Crystal record: Ca4Ni4Al (C2/m)

This crystal was modelled from Ca4Ni4Ga (C2/m; itself a constructed crystal) by replacing Ga by Al.

The geometry is from r2SCAN (500 eV cutoff) under symmetry constraints. Values from the hybrid HSE06, PBEsol and the machine-learned potential MACE-MPA-0 follow a separate relaxation.

Computing times, on virtual CPUs of a shared AMD EPYC server
Method | k-points | One run
r2SCAN | 8×8×4 | 2.2 min on 1 CPU
PBEsol | 8×8×4 | 65 s on 1 CPU
r2SCAN+rVV10 | 8×8×4 | 64 s on 1 CPU
HISS | 8×8×4 | 72 s on 8 CPUs
HSE06 | 8×8×4 | 78 s on 8 CPUs
MACE-MPA-0 | n/a | under 1 s on 1 CPU
PBEsol+DMFT (w2dynamics) | 10×10×4 | not given
One run is the wall time to compute the 9-atom cell from scratch, at fixed geometry with those k-points, plus any analysis of its bands, orbitals and charges, which differs between methods. DMFT's k-points and times are for primitive cells, which can have fewer atoms, and one run covers its bands and all the iterations of its loop.

The properties listed below are for a state with no moment on Ni. HSE06 tends to make a metal's bands too wide and its moments too large, so a GGA is often nearer to measurement. The density of states is a broadened average over interpolated bands, and can be 20% or more from the value at the Fermi level itself.

The crystal is monoclinic (C2/m). Its primitive cell in extended XYZ format, in Å:
9
Lattice="5.297 -2.0523 0.0008 5.297 2.0523 0.0008 -2.7909 0 8.4462" pbc="T T T"
Ca 0.084 0 3.261
Ca 7.719 0 5.186
Ca 0.169 0 7.051
Ca 7.634 0 1.396
Ni 3.434 0 3.17
Ni 4.369 0 5.277
Ni 4.615 0 1.116
Ni 3.188 0 7.332
Al 0 0 0

Property | r2SCAN | HSE06 | PBEsol | MACE-MPA-0
Formation energy (eV/atom) | −0.202 | −0.197 | −0.224 | −0.261
Volume per atom (Å³) | 20.41 | 20.65 | 19.84 | 20.92
Bulk modulus (GPa) | n/a | n/a | n/a | 48
Density of states at E_F (states/eV per atom) | 0.49 | 0.37 | 0.52 | n/a
Highest phonon at Γ (cm⁻¹) | n/a | n/a | 336 | 295

It has no band gap in r2SCAN. It has none in HISS or HSE06 either. With 11×11×5 k-points in place of 8×8×4, r2SCAN gives a density of states at E_F of 0.53 states/eV per atom. Dynamical mean-field theory (PBEsol+DMFT in w2dynamics; U = 8.5 eV and J = 0.93 eV on Ni d) describes the paramagnet at 600 K. Such results depend on U and J. The paramagnet is a Fermi liquid. It has a mass enhancement of 1.2 and no large unscreened d moment.

At 0 K, PBEsol finds no imaginary vibration at the zone centre.